K5SrCaP3 (I-4m2)

This crystal was built from K5Ca2P3 (I4/mmm; itself a randomly generated crystal) by replacing 50% of the Ca by Sr in an ordered pattern.

The geometry is from PBE (VASP, 450 eV cutoff) under symmetry constraints. Single-point runs followed with the hybrid HSE03 (VASP). Values from the machine-learned potential MACE-MPA-0+D3(BJ) and r2SCAN (VASP) follow a separate relaxation.

Computing times, on virtual CPUs of a shared server
Method | k-points | One run
PBE (VASP) | 5×5×5 | 3.6 min on 1 CPU
r2SCAN (VASP) | 5×5×5 | 2.2 min on 4 CPUs
HSE03 (VASP) | 3×3×3 | 3.5 min on 8 CPUs
MACE-MPA-0+D3(BJ) | n/a | under 1 s on 1 CPU
One run is the wall time to compute the 10-atom cell from scratch, at fixed geometry with those k-points, plus any analysis of its bands, orbitals and charges, which differs between methods.

The formation energy's elemental references include orthorhombic P.

data_K5SrCaP3
_symmetry_space_group_name_H-M 'I-4m2'
_symmetry_Int_Tables_number 119
_cell_length_a 5.257
_cell_length_b 5.257
_cell_length_c 24.019
_cell_angle_alpha 90
_cell_angle_beta 90
_cell_angle_gamma 90
loop_
_atom_site_label
_atom_site_fract_x
_atom_site_fract_y
_atom_site_fract_z
P1 0 0 0
P2 0 0 0.3126
K1 0.5 0 0.0969
K2 0 0 0.5
K3 0 0.5 0.0952
Sr1 0 0.5 0.25
Ca1 0.5 0 0.25

Property | PBE | HSE03 | MACE-MPA-0+D3(BJ) | r2SCAN
Band gap (eV) | 0.46 | 0.86 | n/a | 0.90
Formation energy (eV/atom) | −0.505 | n/a | −0.546 | n/a
Volume per atom (Å³) | 33.19 | n/a | 30.26 | 32.44
Bulk modulus (GPa) | 21 | n/a | 27 | 24
Harmonic-mean electron mass (m_e) | 0.189 | n/a | n/a | n/a
Harmonic-mean hole mass (m_e) | 0.64 | n/a | n/a | n/a
Shear modulus (GPa) | 13 | n/a | 17 | 14
Debye temperature from elasticity (K) | 253 | n/a | 287 | 270

In PBE the gap is direct; the valence edge is mainly P p; the conduction edge is mainly P s and K s.

At 0 K, PBE finds no imaginary vibration at the zone centre.